Relaxed structures: amorphous Zr81Hf14Si5 oxynitride with 20% N

A learned potential made each cell by melting and quenching, and DFT then relaxed it at 0 K.

A cell of the glass, with its volume free (Hf5N12O50Si2Zr27), relaxed in r2SCAN+rVV10:
96
Lattice="10.7821 0 0 0 10.7821 0 0 0 10.7821" pbc="T T T"
N 10.206 1.178 0.231
Hf 1.376 2.14 0.213
Zr 4.561 2.593 0.265
O 7.908 9.763 0.575
O 7.47 1.578 0.721
Zr 9.075 7.985 0.766
O 7.982 4.23 1.024
Hf 3.567 6.921 1.049
O 10.077 6.278 1.053
N 3.965 8.971 1.053
N 7.248 7.04 1.344
O 2.978 2.187 1.395
O 2.962 4.954 1.626
Zr 9.047 0.301 1.687
O 0.378 3.448 1.733
O 5.507 3.518 1.786
Zr 0.915 5.474 1.768
N 10.126 9.317 2.108
O 1.865 7.287 2.499
Si 3.911 9.763 2.532
Zr 7.406 3.151 2.697
O 4.753 6.519 2.712
O 4.565 0.453 2.902
O 9.151 1.945 2.892
O 2.341 10.204 2.891
Zr 6.567 7.727 3.046
Hf 4.304 4.488 3.071
Zr 0.866 8.851 3.28
O 7.45 9.603 3.541
Zr 10.632 3.153 3.769
O 8.869 4.258 3.84
O 0.828 5.053 3.8
N 4.732 8.931 3.802
O 6.665 1.614 3.971
O 8.472 7.201 4.005
N 6.254 4.383 4.12
O 3.807 2.898 4.206
Zr 2.876 1.085 4.322
N 0.904 1.52 4.391
Hf 5.916 10.6 4.504
O 3.475 5.344 4.817
Zr 7.818 5.51 4.984
O 6.212 6.912 5.043
Zr 4.2 7.262 4.976
O 10.622 9.058 5.017
Zr 8.61 8.932 5.212
Zr 5.621 2.848 5.37
O 2.327 10.244 5.532
O 9.099 0.172 5.632
O 2.036 7.433 5.567
O 4.697 0.967 5.748
Hf 1.689 5.444 5.65
Zr 0.366 0.252 6.016
O 0.366 3.927 6.1
O 6.795 9.705 6.177
O 7.494 2.721 6.342
O 2.429 1.857 6.868
O 8.438 5.084 6.85
O 8.355 7.743 6.872
N 4.378 7.817 6.919
Zr 2.544 8.912 7.055
Zr 8.282 1.046 7.277
N 5.077 3.578 7.257
O 2.426 4.916 7.481
O 0.672 9.623 7.592
N 10.481 1.37 7.679
Zr 6.227 8.11 7.659
Zr 1.14 3.066 7.788
Zr 4.22 1.541 7.928
Zr 7.086 3.887 8.032
O 3.672 10.352 7.985
O 6.286 1.042 8.108
Zr 9.134 6.444 8.248
O 6.308 6.016 8.307
O 0.358 6.627 8.399
Zr 4.149 4.819 8.643
O 8.553 10.438 8.791
O 8.242 2.414 8.931
O 2.432 8.265 9.136
O 5.821 9.197 9.285
Zr 10.707 10.643 9.263
N 3.243 3.042 9.41
O 8.506 4.856 9.424
Si 1.073 7.461 9.616
O 0.337 3.419 9.729
O 8.14 7.371 9.694
O 5.872 3.883 9.839
Zr 6.885 0.064 9.945
N 1.838 0.358 10.027
Zr 3.469 9.948 10.014
O 10.724 8.547 10.106
O 4.831 0.777 10.202
O 4.703 6.129 10.401
Zr 9.115 3.052 10.587
Zr 6.88 5.769 10.571
O 1.75 6.49 10.741

A cell of the glass, with its volume free (Hf5N14O53Si2Zr30), relaxed in r2SCAN+rVV10:
104
Lattice="10.8991 0 0 0 10.8991 0 0 0 10.8991" pbc="T T T"
N 3.759 1.623 0.215
O 0.61 4.394 0.179
O 8.414 4.697 0.229
Hf 1.903 2.809 0.341
Zr 9.599 1.078 0.423
O 4.051 7.172 0.416
O 0.851 6.851 0.596
O 3.37 9.659 0.72
O 0.937 9.391 0.769
N 0.861 1.142 0.929
O 5.631 4.209 1.173
O 6.505 7.031 1.228
N 9.199 7.292 1.154
Zr 5.379 9.022 1.27
N 7.967 2.023 1.448
Zr 10.24 5.42 1.441
N 5.729 0.228 1.585
Zr 2.333 7.965 1.571
Zr 4.825 5.822 1.835
N 9.502 10.634 1.93
O 2.788 3.076 2.255
O 2.841 5.965 2.348
Zr 4.122 1.353 2.385
Zr 7.182 3.574 2.399
O 7.156 9.147 2.362
Hf 0.605 10.636 2.538
Hf 7.629 0.193 2.638
O 0.015 3.715 2.674
O 4.207 8.22 2.846
O 8.597 5.158 2.851
Zr 7.821 7.252 2.853
O 2.64 0.229 3.188
Zr 1.888 4.497 3.338
O 0.313 6.057 3.291
N 1.491 8.735 3.325
O 6.035 5.825 3.43
O 5.438 2.651 3.467
O 9.323 8.361 4.085
O 5.025 10.472 4.126
O 8.232 2.846 4.181
O 10.892 0.476 4.33
Zr 9.853 4.153 4.432
Zr 3.291 9.41 4.373
Zr 0.242 7.613 4.586
O 7.643 0.05 4.707
O 6.809 7.903 4.724
O 3.5 4.835 4.835
O 0.986 4.126 5.121
Zr 5.314 6.577 5.213
Zr 4.831 3.29 5.396
O 9.396 5.836 5.446
O 3.582 7.642 5.621
O 3.877 1.489 5.671
Zr 8.173 9.032 5.67
Si 0.237 10.896 5.833
Zr 5.505 0.174 5.937
Zr 8.356 1.692 5.911
O 1.113 9.514 5.91
N 6.068 4.786 6
O 6.385 2.013 6.22
O 9.892 2.981 6.153
N 0.943 6.84 6.365
O 3.727 10.049 6.463
O 9.624 10.717 6.484
Zr 2.065 5.058 6.561
O 0.931 1.164 6.733
O 6.267 6.996 7.131
O 9.265 8.129 7.06
O 3.367 3.36 7.242
N 6.985 10.038 7.228
Zr 9.865 6.193 7.343
Hf 2.881 0.987 7.458
Si 6.515 5.348 7.531
Zr 2.298 8.363 7.465
O 8.706 1.751 7.979
N 0.476 4.608 7.997
Zr 0.011 2.606 8.103
N 8.064 5.079 8.248
O 2.687 6.217 8.182
O 4.613 1.074 8.497
O 4.106 8.187 8.486
Zr 6.024 8.671 8.48
O 2.212 10.23 8.522
N 5.326 4.805 8.625
Zr 8.746 10.462 8.567
O 1.075 7.929 9.149
N 1.898 2.017 9.191
Zr 4.224 3.145 9.158
Zr 8.036 3.397 9.51
Zr 4.292 6.305 9.461
Zr 1.165 5.785 9.643
O 9.989 6.486 9.573
O 8.441 8.63 9.607
O 6.211 7.063 9.655
O 10.436 10.454 9.734
O 6.217 2.656 9.771
O 9.938 2.69 9.899
O 7.89 0.511 10.094
O 3.081 4.634 10.22
O 5.724 9.682 10.205
Zr 7.991 6.615 10.443
Zr 5.755 0.808 10.5
Hf 10.429 8.404 10.536
Zr 2.079 10.829 10.466

A cell of the glass, with its volume free (Hf5N12O50SiZr28), relaxed in r2SCAN+rVV10:
96
Lattice="10.5973 0 0 0 10.5973 0 0 0 10.5973" pbc="T T T"
O 10.264 3.743 0.159
N 10.238 6.371 0.287
Hf 8.579 9.695 0.251
O 7.224 3.174 0.513
Zr 5.994 5.093 0.516
O 2.264 1.036 0.624
O 10.235 1.173 0.566
Zr 3.904 10.069 0.777
Zr 1.136 5.143 0.983
O 10.522 9.215 1.177
O 4.974 1.384 1.373
O 7.968 0.635 1.482
Zr 8.946 2.625 1.549
Zr 3.31 2.704 1.607
O 7.693 8.225 1.552
Zr 8.806 6.431 1.698
O 4.7 6.669 1.854
Hf 0.883 0.305 2.072
O 1.902 6.788 2.15
O 4.741 4.066 2.423
O 7.012 5.545 2.363
O 5.365 9.728 2.352
O 9.846 4.379 2.485
N 2.093 4.165 2.569
O 2.578 9.612 2.558
Zr 6.046 7.827 2.858
Zr 6.581 0.803 2.957
O 10.235 1.777 3.078
O 7.474 2.693 3.081
O 2.42 1.534 3.156
Zr 3.394 5.742 3.194
N 9.921 7.102 3.265
Zr 1.11 7.995 3.627
Zr 6.221 4.106 3.822
O 0.292 9.929 3.807
Zr 0.604 3.562 3.926
Zr 3.696 0.192 4.21
O 7.889 10.508 4.234
N 5.184 1.583 4.33
O 7.371 7.626 4.335
O 5.14 5.936 4.473
O 7.973 4.779 4.85
N 2.648 7.002 4.777
O 5.051 8.936 4.759
Zr 9.13 6.501 4.995
Zr 9.889 0.556 5.051
O 2.352 4.165 5.277
O 10.541 4.939 5.258
O 0.523 2.11 5.476
O 0.278 7.413 5.775
Zr 7.198 9.259 5.756
O 6.14 3.661 5.895
Zr 4.416 7.228 5.934
N 3.303 0.769 6.136
O 8.423 2.394 6.102
Si 7.755 3.871 6.21
O 0.815 9.989 6.333
Hf 1.576 5.8 6.357
Zr 5.205 1.821 6.503
O 8.44 7.727 6.568
Zr 2.037 2.689 6.715
N 8.929 10.275 6.668
N 6.292 0.126 6.973
O 6.057 7.803 7.2
Hf 10.131 8.651 7.339
O 8.202 4.82 7.436
N 3.403 6.163 7.431
O 3.89 3.075 7.604
Zr 2.351 10.145 7.559
O 3.978 8.928 7.727
Zr 8.202 1.239 7.849
N 1.362 4.231 7.962
O 6.51 2.471 8.211
O 1.471 8.188 8.173
O 1.655 1.27 8.308
O 9.778 6.773 8.411
Zr 7.482 6.882 8.394
O 9.589 2.483 8.709
Zr 5.887 9.593 8.688
Zr 3.341 4.552 8.885
Zr 9.485 4.868 9.197
Zr 3.555 7.524 9.222
O 10.025 9.483 9.281
N 7.552 8.535 9.4
O 4.605 0.48 9.539
O 7.38 0.458 9.635
O 4.979 6.004 9.554
Zr 0.751 2.19 9.819
Hf 5.94 1.979 10.088
N 7.753 5.576 10.124
O 2.231 6.198 10.095
Zr 0.642 8.033 10.16
O 4.927 8.64 10.342
O 2.451 9.004 10.349
O 4.681 3.573 10.362
O 2.205 3.552 10.566

A cell of the glass, with its volume free (Hf5N14O53Si2Zr30), relaxed in r2SCAN+rVV10:
104
Lattice="10.9331 0 0 0 10.9331 0 0 0 10.9331" pbc="T T T"
N 6.984 7.435 0.024
O 4.342 0.608 0.148
Zr 8.315 5.861 0.115
Zr 4.835 7.856 0.204
Hf 1.552 9.003 0.175
O 8.182 10.238 0.296
O 10.881 10.336 0.312
Zr 0.887 5.235 0.39
O 6.896 1.506 0.593
O 4.574 3.355 0.59
O 2.28 2.291 0.732
O 5.716 9.615 1.051
Zr 6.544 3.372 1.298
N 1.126 7.248 1.296
O 4.705 6.236 1.419
O 9.205 7.559 1.475
Hf 8.703 0.981 1.598
O 10.429 4.305 1.563
O 3.404 8.47 1.626
O 2.073 10.59 1.644
Zr 7.618 8.744 1.761
O 10.674 1.425 1.868
O 7.735 5.101 2.059
O 2.317 4.841 2.223
Zr 4.108 10.481 2.16
Zr 3.486 3.049 2.388
Zr 2.88 6.722 2.638
O 8.032 2.571 2.7
Zr 10.705 7.656 2.826
N 5.34 3.913 2.948
O 8.356 10.421 2.973
N 4.449 1.288 3.214
Zr 6.056 5.949 3.16
Zr 0.94 0.382 3.253
Zr 9.478 4.154 3.256
N 6.983 7.763 3.427
O 1.951 2.233 3.726
O 9.98 6.058 3.837
N 10.88 9.452 3.83
O 4.906 9.663 3.922
O 4.343 6.759 4.137
O 1.477 7.208 4.158
O 10.226 1.174 4.412
O 2.428 10.426 4.412
Zr 6.151 3.154 4.652
O 10.855 3.815 4.826
Zr 9.354 10.338 4.953
Zr 4.162 0.35 5.111
O 8.246 3.594 5.147
N 6.279 5.205 5.127
Zr 6.041 8.413 5.128
O 4.256 3.552 5.5
Zr 2.047 3.089 5.559
Zr 0.315 5.92 5.607
O 2.244 5.084 5.684
Zr 1.49 8.872 5.681
O 7.628 9.468 5.792
O 5.848 1.405 5.903
Zr 9.697 2.437 6.07
Zr 4.306 5.721 6.082
O 8.488 0.851 6.342
O 0.179 10.489 6.343
O 9.309 6.055 6.421
O 3.245 7.51 6.501
N 3.07 1.483 6.591
O 5.065 9.88 6.561
N 0.312 7.658 6.678
Zr 7.646 5.108 6.788
N 5.936 7.14 6.932
N 0.677 2.593 7.119
Zr 6.821 0.046 7.205
O 2.499 9.779 7.367
Zr 4.684 2.574 7.532
O 6.648 3.469 7.512
Zr 1.406 0.571 7.662
O 0.375 5.221 7.816
O 4.318 4.659 7.881
N 9.235 3.418 7.961
Hf 4.018 8.609 7.958
Si 10.915 3.697 8.277
Zr 10.171 6.993 8.321
O 8.673 8.557 8.482
N 5.828 1.289 8.7
O 8.143 6.014 8.75
Hf 6.876 7.562 8.747
O 7.972 0.264 8.947
O 10.684 0.619 8.937
O 5.798 9.345 9.048
Zr 7.739 2.604 9.19
O 3.614 2.785 9.332
O 4.902 6.788 9.378
O 0.236 8.503 9.522
Zr 9.619 10.016 9.649
O 2.117 0.744 9.707
O 0.506 3.455 9.823
Zr 4.373 4.763 9.93
O 3.209 8.72 9.924
Hf 6.266 0.009 10.316
O 10.25 6.01 10.272
N 7.044 4.206 10.421
O 2.629 5.422 10.356
Si 3.261 1.673 10.473
O 9.265 1.926 10.718
Zr 0.347 1.561 10.808

A cell of the glass, with its volume free (Hf5N12O52Si2Zr28), relaxed in r2SCAN+rVV10:
99
Lattice="10.7333 0 0 0 10.7333 0 0 0 10.7333" pbc="T T T"
O 3.938 1.205 0.022
Zr 5.904 7.524 0.049
Zr 1.963 0.703 0.123
O 6.335 2.195 0.164
Zr 7.642 3.924 0.623
O 9.335 5.344 0.754
Hf 2.597 6.044 0.819
Zr 6.366 0.093 0.883
O 0.819 2.094 1.002
O 3.97 4.406 1.02
N 6.86 6.088 1.125
Zr 0.563 8.837 1.212
O 5.245 9.16 1.201
Zr 9.587 1.042 1.317
Hf 0.18 4.018 1.604
N 9.095 2.922 1.788
N 2.314 10.174 1.789
O 4.291 6.956 1.89
O 1.88 7.569 2.185
O 8.009 10.56 2.151
O 5.537 0.859 2.499
O 6.632 3.775 2.483
Zr 5.268 5.254 2.481
Zr 8.384 6.387 2.519
O 9.938 7.822 2.462
O 1.782 5.143 2.605
Zr 3.588 8.783 2.681
N 10.594 10.498 2.697
O 3.271 2.085 3.28
O 9.896 5.201 3.334
Zr 1.543 0.752 3.489
O 7.43 8.192 3.451
N 0.73 2.715 3.573
Zr 9.069 9.467 3.567
Si 4.614 1.254 3.728
N 6.767 5.89 4.037
Zr 0.927 6.855 4.035
O 4.451 4.423 4.14
O 3.788 10.559 4.121
Zr 2.418 3.895 4.181
O 7.973 2.377 4.416
Zr 9.712 3.36 4.385
O 2.391 8.379 4.467
Si 6.459 7.468 4.59
O 4.972 8.118 4.553
Hf 6.586 3.884 4.853
N 5.462 1.962 5.025
N 10.13 7.815 5.161
N 1.361 5.384 5.329
O 9.01 10.405 5.326
O 1.106 0.3 5.447
Zr 7.386 0.893 5.848
O 8.588 4.721 5.823
Zr 3.69 9.381 5.87
O 7.111 7.633 6.118
O 10.104 2.429 6.18
N 2.511 3.077 6.177
O 5.939 10.14 6.232
Zr 0.034 9.5 6.402
Zr 8.964 6.782 6.516
O 5.578 4.428 6.596
Zr 4.404 2.611 6.707
O 3.503 0.568 6.794
O 1.93 8.915 7.009
Zr 1.157 1.728 7.138
N 7.424 2.459 7.113
Zr 1.938 4.93 7.267
O 3.477 6.432 7.335
Zr 9.154 3.651 7.634
O 9.316 8.417 7.71
O 4.383 8.962 7.873
Zr 6.512 9.047 7.912
O 7.876 10.643 7.91
O 10.608 0.059 7.956
O 0.504 3.606 8.025
Hf 5.082 5.54 8.228
O 0.995 6.558 8.171
O 9.22 5.643 8.257
O 5.07 1.975 8.505
O 3.589 4.104 8.574
O 6.261 7.113 8.644
Zr 2.602 7.851 8.685
Hf 3.94 0.167 8.756
O 2.205 1.488 8.89
Zr 7.129 1.618 8.965
Zr 9.288 9.733 9.377
O 5.816 10.537 9.429
O 8.529 3.106 9.523
O 5.995 4.416 9.703
O 2.634 9.705 9.693
Zr 10.534 6.214 9.857
O 4.035 6.717 9.956
O 7.388 8.804 10.087
Zr 4.461 3.146 10.246
O 8.312 0.548 10.444
O 1.551 7.501 10.478
O 9.91 8.102 10.488
N 1.116 4.905 10.726
O 0.057 10.489 10.679

A cell of the glass, with its volume free (Hf5N14O53Si2Zr30), relaxed in r2SCAN+rVV10:
104
Lattice="10.8406 0 0 0 10.8406 0 0 0 10.8406" pbc="T T T"
O 9.069 4.501 0.143
O 2.183 4.281 0.232
Zr 0.237 5.47 0.259
O 6.211 9.048 0.351
N 9.039 9.809 0.438
O 6.874 6.391 0.529
O 2.004 1.527 0.674
O 4.061 6.748 0.69
O 9.819 6.995 0.665
Si 0.608 0.668 0.973
O 8.098 1.898 0.967
Zr 6.02 2.3 0.954
O 1.481 6.989 1.546
Zr 4.84 9.847 1.59
O 10.351 1.577 1.78
Hf 10.495 8.613 1.804
O 4.316 3.038 1.858
Zr 9.185 3.504 1.921
O 0.293 4.156 1.87
Zr 2.217 3.201 1.989
N 1.031 10.203 1.953
O 6.449 0.457 2.155
O 6.734 4.069 2.152
O 8.107 7.994 2.23
Zr 7.246 6.167 2.565
Zr 3.223 6.684 2.56
Hf 8.472 0.658 2.677
O 4.031 0.433 2.765
O 3.442 8.703 2.83
O 8.961 5.237 3.078
O 9.582 9.946 3.152
N 2.935 4.709 3.287
O 5.259 6.233 3.332
O 1.626 1.785 3.504
Zr 2.292 10.559 3.504
Zr 5.044 4.034 3.625
O 5.886 9.157 3.748
N 8.933 2.441 3.764
O 10.375 7.643 3.767
O 5.834 2.232 4.058
Zr 8.125 8.882 4.213
Zr 5.505 0.302 4.412
N 7.693 0.174 4.611
O 7.439 6.964 4.6
Zr 10.839 2.174 4.752
Zr 9.813 5.651 4.909
O 1.316 9.374 5.031
N 0.362 4.124 5.079
O 6.647 4.358 5.086
O 3.282 6.694 5.12
Hf 5.275 7.642 5.055
O 3.595 0.224 5.222
Si 0.054 8.357 5.208
Hf 2.333 4.889 5.267
Zr 7.535 2.479 5.363
O 4.092 4.007 5.723
O 0.53 6.839 5.789
N 9.436 8.844 5.967
O 1.065 1.119 6.199
O 9.335 1.713 6.346
O 6.899 8.974 6.273
O 6.275 1.083 6.421
O 4.014 8.726 6.359
N 5.719 6.646 6.734
Zr 2.695 10.266 6.823
Zr 8.066 10.605 6.766
Zr 5.707 4.705 6.947
N 9.109 5.626 6.855
O 2.042 5.322 7.295
Zr 7.843 7.292 7.286
O 7.116 3.221 7.431
Zr 3.273 7.114 7.395
Zr 0.089 6.387 7.887
N 1.593 8.255 7.912
Zr 0.089 1.486 7.968
N 4.201 0.161 8.157
O 9.618 10.688 8.202
Zr 5.836 1.727 8.451
O 1.556 10.829 8.488
O 4.278 5.311 8.597
O 6.979 5.48 8.697
N 7.091 0.084 8.801
O 1.594 2.506 8.804
N 9.492 7.692 8.784
O 9.336 2.318 9.027
Zr 8.535 4.146 9.014
O 6.768 7.986 9.047
Zr 0.061 9.295 9.008
Zr 2.552 4.23 9.117
O 10.621 4.747 9.083
O 4.186 7.858 9.11
O 4.057 2.735 9.177
Zr 5.359 9.677 9.372
O 1.629 6.27 9.65
Hf 3.035 0.953 9.707
Zr 5.559 6.445 9.86
O 6.749 2.949 9.967
Zr 8.646 0.647 10.134
O 10.835 0.529 10.278
O 5.139 0.878 10.599
Zr 2.565 7.962 10.593
O 0.734 8.739 10.743
N 3.537 9.822 10.746
Zr 8.146 8.06 10.758
